Relaxed structures from a DFT study of the reaction N-BCl2* + NH3 + NH3 → N-BCl(NH2)* + NH3·HCl (co-reactant's ligand exchange; following N-H* + BCl3 → N-BCl2* + HCl; the grafted B is bonded to one NH of the surface) on β-Si3N4(0001) with 6.0 NH2 and 6.0 NH per nm²

They can include metastable forms and reference structures, such as a clean host or a free molecule. Learned potentials proposed many of the starting structures, and made any amorphous part.

A slab (BClH46N70Si45), relaxed in r2SCAN+rVV10 with the first 60 atoms held:
163
Lattice="13.1581 0 0 -6.5791 11.3953 0 0 0 27.5" pbc="T T F"
H 10.907 0.976 6
H 6.859 1.361 6
H 1.971 1.461 6
H 4.328 4.775 6
H 0.28 5.159 6
H 8.55 5.26 6
H -2.251 8.573 6
H 6.859 8.958 6
H 1.971 9.058 6
H 4.546 1.866 6.36
H -0.657 2.727 6.36
H 9.268 3.005 6.359
H -2.033 5.664 6.36
H 5.922 6.525 6.36
H 2.69 6.803 6.359
H 4.546 9.463 6.36
H -0.657 10.323 6.36
H -3.89 10.602 6.359
N 8.772 0 7.197
Si 10.487 0.212 7.197
Si 7.731 1.378 7.197
Si 1.52 2.207 7.197
N -0.203 2.392 7.197
N 4.609 2.426 7.197
N 8.752 2.779 7.197
N 2.193 3.798 7.197
Si 3.908 4.011 7.197
Si 1.152 5.177 7.197
Si 8.099 6.006 7.197
N -1.97 6.225 7.197
N 6.376 6.19 7.197
N 2.173 6.577 7.197
N -4.386 7.597 7.197
Si -2.672 7.809 7.197
Si 7.731 8.975 7.197
Si 1.52 9.804 7.197
N -0.203 9.989 7.197
N 4.609 10.023 7.197
N -4.406 10.375 7.197
N 4.386 0 8.649
N 10.985 1.02 8.649
N 1.97 1.372 8.649
N 6.782 1.406 8.649
Si 5.059 1.591 8.649
Si -1.152 2.42 8.649
Si 9.251 3.586 8.649
N -2.193 3.798 8.649
N 4.406 4.818 8.649
N 0.203 5.205 8.649
N 8.549 5.171 8.649
Si -1.52 5.39 8.649
Si 5.427 6.218 8.649
Si 2.672 7.384 8.649
N 4.386 7.597 8.649
N -2.173 8.617 8.649
N 1.97 8.969 8.649
N 6.782 9.003 8.649
Si 5.059 9.188 8.649
Si -1.152 10.017 8.649
Si -3.908 11.183 8.649
N 8.772 -0.001 10.138
Si 10.493 0.201 10.104
Si 7.738 1.391 10.104
Si 1.505 2.208 10.102
N -0.22 2.392 10.094
N 4.618 2.413 10.094
N 8.761 2.791 10.096
N 2.193 3.799 10.131
Si 3.914 3.998 10.102
Si 1.158 5.189 10.102
Si 8.086 6.006 10.103
N -1.963 6.212 10.094
N 6.361 6.19 10.093
N 2.181 6.591 10.093
N -4.387 7.597 10.131
Si -2.666 7.798 10.102
Si 7.738 8.987 10.102
Si 1.505 9.803 10.103
N -0.219 9.989 10.094
N 4.616 10.01 10.095
N -4.4 10.39 10.095
N 4.383 0.003 11.644
N 10.993 1.001 11.563
N 1.948 1.377 11.557
N 6.797 1.422 11.559
Si 5.076 1.588 11.557
Si -1.163 2.412 11.556
Si 9.246 3.602 11.558
N -2.194 3.8 11.647
N 4.414 4.799 11.555
N 0.216 5.224 11.557
N 8.531 5.175 11.557
Si -1.505 5.388 11.556
Si 5.419 6.203 11.555
Si 2.672 7.398 11.552
N 4.389 7.594 11.644
N -2.169 8.601 11.556
N 1.946 8.969 11.563
N 6.795 9.018 11.557
Si 5.076 9.18 11.553
Si -1.169 10.008 11.552
Si -3.915 11.2 11.556
N -0.154 2.442 12.935
N 4.559 2.452 12.936
N 8.757 2.72 12.939
N 6.424 6.219 12.936
N -2.02 6.253 12.935
N 2.199 6.508 12.935
N -0.163 10.032 12.929
N 4.545 10.039 12.932
N -4.405 10.323 12.938
Si 10.481 0.226 13.027
Si 7.718 1.367 13.029
Si 1.54 2.212 13.02
Si 3.9 4.024 13.02
Si 1.145 5.159 13.019
Si 8.118 6.008 13.021
Si -2.681 7.827 13.022
Si 7.724 8.961 13.021
Si 1.524 9.816 13.018
N 8.771 0 13.209
N 2.196 3.8 13.18
N -4.386 7.599 13.185
H 4.145 1.82 13.62
H 9.498 2.694 13.638
H -0.48 3.139 13.606
H -2.427 5.621 13.624
H 2.984 6.406 13.581
H 6.079 6.89 13.621
H 4.206 9.401 13.645
H -3.651 10.283 13.623
H -0.517 10.693 13.619
H 1.826 7.901 14.261
N 10.971 1.109 14.429
N 6.705 1.31 14.42
N 2.096 1.379 14.426
H 11.942 1.396 14.424
N 4.333 4.937 14.417
N 0.146 5.106 14.425
N 8.677 5.177 14.428
N -2.235 8.726 14.428
N 1.949 8.898 14.426
N 6.721 8.897 14.428
H -0.514 5.862 14.542
H 1.783 0.43 14.566
H 6.03 2.046 14.559
H 8.355 4.232 14.578
H 5.306 5.15 14.578
H -1.252 8.908 14.575
H 6.09 9.668 14.591
H 10.751 0.644 15.301
H 7.083 0.966 15.288
H 2.041 1.917 15.28
H 3.851 4.7 15.272
H 0.658 4.949 15.283
H 8.644 5.718 15.281
H -2.677 8.413 15.281
H 7.205 8.64 15.276
H 2.276 11.36 15.583
B 2.171 9.269 15.766
N 2.327 10.589 16.229
Cl 2.285 7.957 17.005
H 2.464 10.819 17.195

A slab (BClH46N70Si45), relaxed in r2SCAN+rVV10 with the first 60 atoms held:
163
Lattice="13.1581 0 0 -6.5791 11.3953 0 0 0 27.5" pbc="T T F"
H 10.907 0.976 6
H 6.859 1.361 6
H 1.971 1.461 6
H 4.328 4.775 6
H 0.28 5.159 6
H 8.55 5.26 6
H -2.251 8.573 6
H 6.859 8.958 6
H 1.971 9.058 6
H 4.546 1.866 6.36
H -0.657 2.727 6.36
H 9.268 3.005 6.359
H -2.033 5.664 6.36
H 5.922 6.525 6.36
H 2.69 6.803 6.359
H 4.546 9.463 6.36
H -0.657 10.323 6.36
H -3.89 10.602 6.359
N 8.772 0 7.197
Si 10.487 0.212 7.197
Si 7.731 1.378 7.197
Si 1.52 2.207 7.197
N -0.203 2.392 7.197
N 4.609 2.426 7.197
N 8.752 2.779 7.197
N 2.193 3.798 7.197
Si 3.908 4.011 7.197
Si 1.152 5.177 7.197
Si 8.099 6.006 7.197
N -1.97 6.225 7.197
N 6.376 6.19 7.197
N 2.173 6.577 7.197
N -4.386 7.597 7.197
Si -2.672 7.809 7.197
Si 7.731 8.975 7.197
Si 1.52 9.804 7.197
N -0.203 9.989 7.197
N 4.609 10.023 7.197
N -4.406 10.375 7.197
N 4.386 0 8.649
N 10.985 1.02 8.649
N 1.97 1.372 8.649
N 6.782 1.406 8.649
Si 5.059 1.591 8.649
Si -1.152 2.42 8.649
Si 9.251 3.586 8.649
N -2.193 3.798 8.649
N 4.406 4.818 8.649
N 0.203 5.205 8.649
N 8.549 5.171 8.649
Si -1.52 5.39 8.649
Si 5.427 6.218 8.649
Si 2.672 7.384 8.649
N 4.386 7.597 8.649
N -2.173 8.617 8.649
N 1.97 8.969 8.649
N 6.782 9.003 8.649
Si 5.059 9.188 8.649
Si -1.152 10.017 8.649
Si -3.908 11.183 8.649
Si 10.491 0.201 10.102
Si 7.738 1.389 10.103
Si 1.505 2.208 10.103
N -0.219 2.393 10.095
N 4.617 2.414 10.096
N 8.761 2.791 10.094
N 2.193 3.799 10.133
Si 3.914 3.998 10.101
Si 1.158 5.188 10.102
Si 8.087 6.006 10.102
N -1.962 6.212 10.095
N 6.361 6.19 10.094
N 2.183 6.589 10.093
N -4.386 7.597 10.13
Si -2.665 7.798 10.103
Si 7.739 8.987 10.101
Si 1.503 9.802 10.106
N -0.221 9.988 10.096
N 4.616 10.01 10.095
N -4.4 10.389 10.094
N 2.192 11.392 10.131
Si 2.673 7.4 11.548
N 4.383 0.003 11.645
N 10.989 1.002 11.555
N 1.95 1.376 11.557
N 6.795 1.422 11.556
Si 5.078 1.586 11.557
Si -1.165 2.408 11.557
Si 9.245 3.6 11.558
N -2.194 3.798 11.649
N 4.413 4.801 11.558
N 0.216 5.223 11.557
N 8.53 5.174 11.557
Si -1.507 5.385 11.557
Si 5.421 6.206 11.555
N 4.39 7.598 11.65
N -2.17 8.6 11.557
N 1.94 8.966 11.567
N 6.797 9.015 11.556
Si 5.079 9.187 11.553
Si -1.168 10.008 11.556
Si -3.913 11.199 11.556
N -0.157 2.423 12.936
N 4.569 2.45 12.942
N 8.749 2.728 12.94
N 6.421 6.219 12.941
N -2.019 6.251 12.937
N 2.211 6.494 12.931
N -0.168 10.031 12.937
N 4.567 10.057 12.932
N -4.405 10.322 12.938
Si 10.474 0.234 13.024
Si 7.719 1.366 13.027
Si 1.535 2.203 13.022
Si 3.899 4.016 13.014
Si 1.144 5.15 13.017
Si 8.118 6.006 13.022
Si -2.681 7.825 13.023
Si 7.725 8.96 13.02
Si 1.521 9.826 13.025
N 8.771 0.003 13.169
N 2.196 3.792 13.183
N -4.387 7.597 13.184
H 3.014 6.356 13.549
H 4.162 1.816 13.629
H 9.502 2.682 13.626
H -0.505 3.085 13.629
H -2.43 5.619 13.623
H 6.088 6.907 13.616
H -3.646 10.276 13.619
H -0.513 10.702 13.623
H 4.24 9.419 13.651
H 1.932 7.892 14.124
N 10.909 1.13 14.428
N 6.732 1.276 14.433
N 2.096 1.373 14.429
N 4.336 4.931 14.431
N 0.149 5.107 14.425
N 8.677 5.176 14.428
N -2.24 8.726 14.428
N 1.973 8.88 14.399
N 6.723 8.891 14.429
H 5.326 5.121 14.53
H -0.514 5.86 14.543
H 1.791 0.418 14.555
H 11.886 1.332 14.576
H 6.079 2.018 14.628
H 8.376 4.223 14.569
H -1.26 8.926 14.572
H 6.095 9.664 14.596
H 10.455 0.812 15.275
H 7.197 0.935 15.264
H 2.012 1.901 15.287
H 3.967 4.516 15.278
H 0.652 4.928 15.284
H 8.641 5.711 15.284
H -2.678 8.413 15.283
H 7.219 8.643 15.274
B 2.474 9.06 15.699
H 3.461 7.2 15.955
N 3.163 8.054 16.402
Cl 2.252 10.621 16.599
H 3.493 8.173 17.342

A slab (BClH46N70Si45), relaxed in r2SCAN+rVV10 with the first 60 atoms held:
163
Lattice="13.1581 0 0 -6.5791 11.3953 0 0 0 27.5" pbc="T T F"
H 10.907 0.976 6
H 6.859 1.361 6
H 1.971 1.461 6
H 4.328 4.775 6
H 0.28 5.159 6
H 8.55 5.26 6
H -2.251 8.573 6
H 6.859 8.958 6
H 1.971 9.058 6
H 4.546 1.866 6.36
H -0.657 2.727 6.36
H 9.268 3.005 6.359
H -2.033 5.664 6.36
H 5.922 6.525 6.36
H 2.69 6.803 6.359
H 4.546 9.463 6.36
H -0.657 10.323 6.36
H -3.89 10.602 6.359
N 8.772 0 7.197
Si 10.487 0.212 7.197
Si 7.731 1.378 7.197
Si 1.52 2.207 7.197
N -0.203 2.392 7.197
N 4.609 2.426 7.197
N 8.752 2.779 7.197
N 2.193 3.798 7.197
Si 3.908 4.011 7.197
Si 1.152 5.177 7.197
Si 8.099 6.006 7.197
N -1.97 6.225 7.197
N 6.376 6.19 7.197
N 2.173 6.577 7.197
N -4.386 7.597 7.197
Si -2.672 7.809 7.197
Si 7.731 8.975 7.197
Si 1.52 9.804 7.197
N -0.203 9.989 7.197
N 4.609 10.023 7.197
N -4.406 10.375 7.197
N 4.386 0 8.649
N 10.985 1.02 8.649
N 1.97 1.372 8.649
N 6.782 1.406 8.649
Si 5.059 1.591 8.649
Si -1.152 2.42 8.649
Si 9.251 3.586 8.649
N -2.193 3.798 8.649
N 4.406 4.818 8.649
N 0.203 5.205 8.649
N 8.549 5.171 8.649
Si -1.52 5.39 8.649
Si 5.427 6.218 8.649
Si 2.672 7.384 8.649
N 4.386 7.597 8.649
N -2.173 8.617 8.649
N 1.97 8.969 8.649
N 6.782 9.003 8.649
Si 5.059 9.188 8.649
Si -1.152 10.017 8.649
Si -3.908 11.183 8.649
Si 10.492 0.201 10.104
Si 7.737 1.391 10.104
Si 1.505 2.208 10.102
N -0.219 2.392 10.096
N 4.615 2.412 10.093
N 8.761 2.791 10.094
N 2.193 3.799 10.131
Si 3.914 3.998 10.102
Si 1.159 5.189 10.102
Si 8.086 6.007 10.102
N -1.96 6.213 10.094
N 6.362 6.189 10.093
N 2.183 6.589 10.092
N -4.385 7.597 10.131
Si -2.665 7.798 10.103
Si 7.738 8.987 10.103
Si 1.504 9.802 10.104
N -0.22 9.991 10.096
N 4.615 10.009 10.096
N -4.401 10.389 10.094
N 2.191 11.394 10.134
Si 2.675 7.396 11.55
N 4.377 0.003 11.641
N 10.992 0.999 11.56
N 1.945 1.377 11.558
N 6.791 1.43 11.561
Si 5.069 1.586 11.553
Si -1.163 2.407 11.559
Si 9.255 3.606 11.552
N -2.186 3.801 11.642
N 4.42 4.791 11.558
N 0.221 5.227 11.559
N 8.534 5.175 11.555
Si -1.5 5.389 11.556
Si 5.421 6.201 11.556
N 4.391 7.594 11.644
N -2.168 8.601 11.557
N 1.941 8.964 11.565
N 6.796 9.017 11.557
Si 5.078 9.181 11.555
Si -1.172 10.011 11.553
Si -3.92 11.2 11.555
N -0.164 2.42 12.945
N 4.549 2.434 12.943
N 8.779 2.724 12.932
N 6.428 6.219 12.936
N -2.016 6.253 12.935
N 2.22 6.498 12.934
N 4.555 10.045 12.936
N -0.168 10.052 12.933
N -4.408 10.324 12.939
Si 10.474 0.225 13.026
Si 7.733 1.376 13.015
Si 1.529 2.208 13.024
Si 3.898 4.015 13.02
Si 1.149 5.16 13.023
Si 8.123 6.009 13.02
Si -2.678 7.827 13.024
Si 7.723 8.961 13.023
Si 1.521 9.82 13.017
N 8.768 0.004 13.171
N 2.194 3.794 13.181
N -4.384 7.6 13.184
H 4.082 1.804 13.598
H 9.541 2.672 13.608
H -0.505 3.091 13.633
H -2.418 5.621 13.626
H 3.022 6.362 13.556
H 6.086 6.894 13.618
H -3.653 10.286 13.623
H -0.537 10.678 13.643
H 4.21 9.415 13.654
H 2.05 7.911 14.203
N 10.897 1.108 14.446
N 2.1 1.377 14.426
H 5.986 2.044 14.4
N 4.339 4.929 14.413
N 0.151 5.113 14.429
N 8.685 5.176 14.424
N -2.232 8.725 14.431
N 1.97 8.905 14.414
N 6.724 8.887 14.431
N 6.763 1.394 14.46
H -0.503 5.876 14.541
H 1.784 0.429 14.571
H 11.873 1.313 14.605
H 8.383 4.222 14.553
H 5.311 5.151 14.562
H -1.249 8.895 14.591
H 6.082 9.646 14.606
H 10.447 0.764 15.285
H 7.331 1.651 15.262
H 2.056 1.915 15.28
H 3.865 4.696 15.273
H 0.67 4.969 15.286
H 8.634 5.704 15.283
H -2.686 8.419 15.281
H 7.207 8.616 15.276
H 0.85 11.09 15.721
B 1.832 9.214 15.782
N 1.33 10.418 16.304
Cl 2.344 7.956 16.984
H 1.19 10.542 17.29

A slab (BClH46N70Si45), relaxed in r2SCAN+rVV10 with the first 60 atoms held:
163
Lattice="13.1581 0 0 -6.5791 11.3953 0 0 0 27.5" pbc="T T F"
H 10.907 0.976 6
H 6.859 1.361 6
H 1.971 1.461 6
H 4.328 4.775 6
H 0.28 5.159 6
H 8.55 5.26 6
H -2.251 8.573 6
H 6.859 8.958 6
H 1.971 9.058 6
H 4.546 1.866 6.36
H -0.657 2.727 6.36
H 9.268 3.005 6.359
H -2.033 5.664 6.36
H 5.922 6.525 6.36
H 2.69 6.803 6.359
H 4.546 9.463 6.36
H -0.657 10.323 6.36
H -3.89 10.602 6.359
N 8.772 0 7.197
Si 10.487 0.212 7.197
Si 7.731 1.378 7.197
Si 1.52 2.207 7.197
N -0.203 2.392 7.197
N 4.609 2.426 7.197
N 8.752 2.779 7.197
N 2.193 3.798 7.197
Si 3.908 4.011 7.197
Si 1.152 5.177 7.197
Si 8.099 6.006 7.197
N -1.97 6.225 7.197
N 6.376 6.19 7.197
N 2.173 6.577 7.197
N -4.386 7.597 7.197
Si -2.672 7.809 7.197
Si 7.731 8.975 7.197
Si 1.52 9.804 7.197
N -0.203 9.989 7.197
N 4.609 10.023 7.197
N -4.406 10.375 7.197
N 4.386 0 8.649
N 10.985 1.02 8.649
N 1.97 1.372 8.649
N 6.782 1.406 8.649
Si 5.059 1.591 8.649
Si -1.152 2.42 8.649
Si 9.251 3.586 8.649
N -2.193 3.798 8.649
N 4.406 4.818 8.649
N 0.203 5.205 8.649
N 8.549 5.171 8.649
Si -1.52 5.39 8.649
Si 5.427 6.218 8.649
Si 2.672 7.384 8.649
N 4.386 7.597 8.649
N -2.173 8.617 8.649
N 1.97 8.969 8.649
N 6.782 9.003 8.649
Si 5.059 9.188 8.649
Si -1.152 10.017 8.649
Si -3.908 11.183 8.649
N 8.772 -0.001 10.139
Si 10.493 0.201 10.104
Si 7.738 1.391 10.104
Si 1.505 2.208 10.102
N -0.22 2.392 10.094
N 4.618 2.413 10.095
N 8.761 2.791 10.096
N 2.193 3.799 10.131
Si 3.914 3.998 10.102
Si 1.158 5.189 10.102
Si 8.086 6.006 10.103
N -1.963 6.212 10.094
N 6.361 6.189 10.093
N 2.181 6.591 10.093
N -4.387 7.597 10.131
Si -2.666 7.798 10.102
Si 7.738 8.987 10.102
Si 1.505 9.803 10.104
N -0.219 9.989 10.094
N 4.616 10.01 10.096
N -4.4 10.39 10.095
N 4.383 0.003 11.644
N 10.993 1.001 11.563
N 1.948 1.377 11.557
N 6.797 1.422 11.559
Si 5.076 1.587 11.557
Si -1.163 2.412 11.556
Si 9.246 3.602 11.558
N -2.194 3.8 11.648
N 4.413 4.799 11.555
N 0.216 5.224 11.557
N 8.531 5.175 11.557
Si -1.505 5.388 11.556
Si 5.419 6.202 11.555
Si 2.672 7.398 11.552
N 4.389 7.594 11.644
N -2.17 8.601 11.556
N 1.947 8.969 11.563
N 6.795 9.018 11.557
Si 5.076 9.18 11.553
Si -1.169 10.008 11.552
Si -3.915 11.2 11.556
N -0.154 2.442 12.935
N 4.56 2.453 12.935
N 8.756 2.721 12.938
N 6.424 6.218 12.936
N -2.019 6.253 12.935
N 2.198 6.509 12.935
N -0.163 10.032 12.929
N 4.545 10.04 12.931
N -4.406 10.323 12.938
Si 10.481 0.226 13.027
Si 7.718 1.367 13.03
Si 1.539 2.212 13.02
Si 3.9 4.024 13.02
Si 1.145 5.159 13.019
Si 8.118 6.008 13.022
Si -2.681 7.827 13.022
Si 7.723 8.961 13.021
Si 1.525 9.816 13.018
N 8.771 0.001 13.208
N 2.195 3.8 13.181
N -4.386 7.599 13.185
H 4.147 1.82 13.62
H 9.496 2.697 13.639
H -0.481 3.138 13.606
H -2.424 5.621 13.625
H 2.983 6.408 13.582
H 6.077 6.887 13.622
H 4.209 9.402 13.646
H -3.651 10.283 13.622
H -0.518 10.691 13.619
H 1.826 7.904 14.268
N 10.97 1.109 14.429
N 6.707 1.311 14.421
N 2.096 1.379 14.426
H 11.942 1.394 14.426
N 4.333 4.936 14.418
N 0.147 5.106 14.426
N 8.677 5.177 14.429
N -2.236 8.726 14.428
N 1.949 8.901 14.429
N 6.721 8.897 14.429
H -0.511 5.863 14.547
H 1.784 0.428 14.562
H 6.03 2.045 14.564
H 8.353 4.233 14.581
H 5.307 5.146 14.58
H -1.254 8.906 14.579
H 6.092 9.669 14.594
H 10.746 0.647 15.301
H 7.074 0.95 15.287
H 2.036 1.914 15.281
H 3.852 4.695 15.272
H 0.66 4.943 15.283
H 8.647 5.719 15.28
H -2.682 8.416 15.28
H 7.206 8.637 15.276
H 2.272 11.37 15.575
B 2.153 9.28 15.769
N 2.305 10.603 16.227
Cl 2.25 7.976 17.019
H 2.433 10.837 17.194

A slab (BClH46N70Si45), relaxed in r2SCAN+rVV10 with the first 60 atoms held:
163
Lattice="13.1581 0 0 -6.5791 11.3953 0 0 0 27.5" pbc="T T F"
H 10.907 0.976 6
H 6.859 1.361 6
H 1.971 1.461 6
H 4.328 4.775 6
H 0.28 5.159 6
H 8.55 5.26 6
H -2.251 8.573 6
H 6.859 8.958 6
H 1.971 9.058 6
H 4.546 1.866 6.36
H -0.657 2.727 6.36
H 9.268 3.005 6.359
H -2.033 5.664 6.36
H 5.922 6.525 6.36
H 2.69 6.803 6.359
H 4.546 9.463 6.36
H -0.657 10.323 6.36
H -3.89 10.602 6.359
N 8.772 0 7.197
Si 10.487 0.212 7.197
Si 7.731 1.378 7.197
Si 1.52 2.207 7.197
N -0.203 2.392 7.197
N 4.609 2.426 7.197
N 8.752 2.779 7.197
N 2.193 3.798 7.197
Si 3.908 4.011 7.197
Si 1.152 5.177 7.197
Si 8.099 6.006 7.197
N -1.97 6.225 7.197
N 6.376 6.19 7.197
N 2.173 6.577 7.197
N -4.386 7.597 7.197
Si -2.672 7.809 7.197
Si 7.731 8.975 7.197
Si 1.52 9.804 7.197
N -0.203 9.989 7.197
N 4.609 10.023 7.197
N -4.406 10.375 7.197
N 4.386 0 8.649
N 10.985 1.02 8.649
N 1.97 1.372 8.649
N 6.782 1.406 8.649
Si 5.059 1.591 8.649
Si -1.152 2.42 8.649
Si 9.251 3.586 8.649
N -2.193 3.798 8.649
N 4.406 4.818 8.649
N 0.203 5.205 8.649
N 8.549 5.171 8.649
Si -1.52 5.39 8.649
Si 5.427 6.218 8.649
Si 2.672 7.384 8.649
N 4.386 7.597 8.649
N -2.173 8.617 8.649
N 1.97 8.969 8.649
N 6.782 9.003 8.649
Si 5.059 9.188 8.649
Si -1.152 10.017 8.649
Si -3.908 11.183 8.649
Si 10.492 0.201 10.101
Si 7.736 1.386 10.103
Si 1.505 2.208 10.103
N -0.221 2.391 10.096
N 4.62 2.412 10.096
N 8.758 2.79 10.095
N 2.193 3.798 10.129
Si 3.915 3.997 10.103
Si 1.16 5.188 10.101
Si 8.086 6.011 10.1
N -1.962 6.212 10.095
N 6.36 6.191 10.095
N 2.179 6.593 10.094
N -4.385 7.599 10.129
Si -2.664 7.799 10.102
Si 7.739 8.988 10.102
Si 1.506 9.803 10.104
N -0.218 9.987 10.094
N 4.618 10.011 10.097
N -4.399 10.39 10.095
N 2.193 11.394 10.129
Si 9.243 3.607 11.548
N 4.385 0.002 11.648
N 10.982 1.006 11.555
N 1.951 1.376 11.556
N 6.798 1.409 11.558
Si 5.079 1.588 11.56
Si -1.164 2.408 11.559
N 4.412 4.799 11.556
N 0.213 5.211 11.553
N 8.539 5.184 11.553
Si -1.505 5.385 11.555
Si 5.414 6.204 11.556
Si 2.668 7.402 11.555
N -2.167 8.601 11.557
N 1.954 8.978 11.563
N 6.798 9.011 11.558
Si 5.079 9.183 11.555
Si -1.163 10.009 11.554
Si -3.912 11.199 11.556
N 10.962 3.799 11.655
N 4.387 7.598 11.653
N -0.155 2.424 12.94
N 4.577 2.457 12.943
N 8.719 2.738 12.925
N 6.424 6.213 12.935
N -2.018 6.253 12.936
N 2.179 6.505 12.924
N -0.154 10.026 12.929
N 4.579 10.064 12.932
N -4.407 10.322 12.937
Si 10.476 0.23 13.023
Si 7.714 1.36 13.031
Si 1.542 2.205 13.022
Si 3.902 4.026 13.026
Si 1.144 5.148 13.015
Si 8.116 6.012 13.015
Si -2.678 7.829 13.022
Si 7.724 8.961 13.024
Si 1.537 9.82 13.027
N 8.777 0.005 13.189
N 2.197 3.793 13.18
N -4.383 7.597 13.187
H 4.171 1.826 13.632
H -0.479 3.112 13.62
H -2.398 5.617 13.633
H 2.926 6.467 13.618
H 6.074 6.876 13.626
H -3.656 10.29 13.627
H -0.515 10.668 13.632
H 9.309 2.954 13.716
H 4.325 9.441 13.691
H 1.55 7.931 14.26
N 2.102 1.375 14.429
N 4.327 4.935 14.424
N 0.144 5.097 14.425
N 8.643 5.171 14.444
N -2.229 8.724 14.429
N 1.902 8.872 14.426
N 6.731 8.89 14.438
N 10.998 0.939 14.511
N 6.754 1.297 14.453
H 11.959 1.261 14.51
H -0.502 5.867 14.537
H 1.785 0.429 14.579
H 6.072 2.011 14.65
H 5.291 5.159 14.607
H -1.246 8.907 14.576
H 8.136 4.328 14.676
H 6.122 9.666 14.652
H 10.415 1.643 14.94
H 7.175 0.908 15.283
H 2.063 1.918 15.28
H 3.804 4.762 15.269
H 0.674 4.969 15.279
H 8.687 5.774 15.255
H -2.67 8.42 15.285
H 7.212 8.575 15.269
B 2.524 8.978 15.688
H 3.599 10.841 15.664
N 3.284 10.036 16.199
Cl 2.339 7.535 16.79
H 3.699 9.963 17.11
